Relaxed crystal structures

BaFe2(SeO3)4 (P2/c), relaxed in HSE06:
{"group": "P2/c", "cell": {"a": 10.198, "b": 5.255, "c": 14.007, "beta": 130.61}, "sites": [["Ba", "2e", 0, 0.4366, 0.25], ["Fe", "2a", 0, 0, 0], ["Fe", "2b", 0.5, 0.5, 0], ["Se", "4g", 0.2533, 0.4936, 0.0936], ["Se", "4g", 0.3401, 0.0056, 0.8169], ["O", "4g", 0.0924, 0.311, 0.9702], ["O", "4g", 0.1381, 0.0774, 0.1845], ["O", "4g", 0.183, 0.2135, 0.5283], ["O", "4g", 0.2976, 0.2844, 0.8526], ["O", "4g", 0.3484, 0.1979, 0.4145], ["O", "4g", 0.4178, 0.4524, 0.0947]]}

Fe8O9 (P1), relaxed in HSE06:
{"group": "P1", "cell": {"a": 6.117, "b": 6.738, "c": 8.901, "alpha": 102.67, "beta": 89.25, "gamma": 103.02}, "sites": [["Fe", "1a", 0, 0, 0], ["Fe", "1a", -0.0153, 1.0016, 0.6551], ["Fe", "1a", 0.1649, 0.6964, 0.4262], ["Fe", "1a", 0.1603, 0.692, 0.1286], ["Fe", "1a", 0.1581, 0.6735, 0.7684], ["Fe", "1a", 0.3209, 0.3253, 0.2247], ["Fe", "1a", 0.334, 0.3467, 0.5579], ["Fe", "1a", 0.3292, 0.3543, 0.8775], ["Fe", "1a", 0.495, 0.9911, 0.6773], ["Fe", "1a", 0.5026, 0.9919, -0.0269], ["Fe", "1a", 0.5013, 0.0075, 0.3308], ["Fe", "1a", 0.6721, 0.6818, 0.4445], ["Fe", "1a", 0.6598, 0.6684, 0.0955], ["Fe", "1a", 0.8211, 0.3611, 0.8889], ["Fe", "1a", 0.8382, 0.3392, 0.5388], ["Fe", "1a", 0.8304, 0.3185, 0.2205], ["O", "1a", 0.0541, 0.3422, 0.7143], ["O", "1a", 0.0805, 0.3489, 0.0422], ["O", "1a", 0.0884, 0.3633, 0.3884], ["O", "1a", 0.2531, 1.0128, 0.5162], ["O", "1a", 0.2724, 0.9976, 0.1583], ["O", "1a", 0.2429, 1.01, 0.8366], ["O", "1a", 0.4106, 0.6663, 0.2661], ["O", "1a", 0.4112, 0.6771, 0.5921], ["O", "1a", 0.3982, 0.6837, 0.949], ["O", "1a", 0.5812, 0.3221, 0.7258], ["O", "1a", 0.5735, 0.3295, 0.0489], ["O", "1a", 0.5905, 0.3423, 0.3951], ["O", "1a", 0.7265, 0.0235, 0.503], ["O", "1a", 0.7393, 0.0073, 0.1406], ["O", "1a", 0.7608, 0.0386, 0.8303], ["O", "1a", 0.8943, 0.6442, 0.2651], ["O", "1a", 0.9312, 0.6607, 0.5966], ["O", "1a", 0.9321, 0.6637, 0.9543]]}

Fe17O18 (P-1), relaxed in HSE06:
{"group": "P-1", "cell": {"a": 6.775, "b": 8.062, "c": 8.055, "alpha": 110.49, "beta": 94.2, "gamma": 115.15}, "sites": [["Fe", "1a", 0, 0, 0], ["Fe", "2i", 0.0252, 0.3423, 0.3324], ["Fe", "2i", 0.1678, 0.7227, 0.0521], ["Fe", "2i", 0.1784, 0.3973, 0.715], ["Fe", "2i", 0.1685, 0.0583, 0.3985], ["Fe", "2i", 0.3235, 0.1032, 0.7854], ["Fe", "2i", 0.3471, 0.4547, 0.1233], ["Fe", "2i", 0.3334, 0.7676, 0.4506], ["Fe", "2i", 0.5055, 0.8258, 0.8213], ["O", "2i", 0.0713, 0.857, 0.5321], ["O", "2i", 0.0768, 0.5265, 0.1779], ["O", "2i", 0.0829, 0.2159, 0.8736], ["O", "2i", 0.2323, 0.2285, 0.2296], ["O", "2i", 0.2301, 0.5935, 0.5918], ["O", "2i", 0.2575, 0.9109, 0.918], ["O", "2i", 0.4052, 0.6461, 0.9737], ["O", "2i", 0.416, 0.2923, 0.6598], ["O", "2i", 0.3906, 0.9549, 0.301]]}

Fe2(SeO3)3 (P63/m), relaxed in HSE06:
{"group": "P6_3/m", "cell": {"a": 8.045, "c": 7.375}, "sites": [["Fe", "4f", "1/3", "2/3", 0.0462], ["Se", "6h", 0.3113, 0.033, 0.25], ["O", "6h", 0.1247, 0.5209, 0.25], ["O", "12i", 0.1732, 0.7483, 0.5715]]}

FeSeO4 (Cmcm), relaxed in HSE06:
{"group": "Cmcm", "cell": {"a": 5.531, "b": 8.316, "c": 6.691}, "sites": [["Fe", "4a", 0, 0, 0], ["Se", "4c", 0, 0.3477, 0.25], ["O", "8f", 0, 0.2407, 0.047], ["O", "8g", 0.2444, 0.4627, 0.25]]}

Ba3FeO5 (Pnma), relaxed in HSE06:
{"group": "Pnma", "cell": {"a": 10.468, "b": 8.313, "c": 7.284}, "sites": [["Ba", "4c", 0.0243, 0.25, 0.1274], ["Ba", "8d", 0.1841, 0.0288, 0.5732], ["Fe", "4c", 0.4075, 0.25, 0.8017], ["O", "4c", 0.0038, 0.25, 0.5], ["O", "4c", 0.237, 0.25, 0.8358], ["O", "4c", 0.2834, 0.25, 0.3411], ["O", "8d", 0.065, 0.556, 0.2154]]}
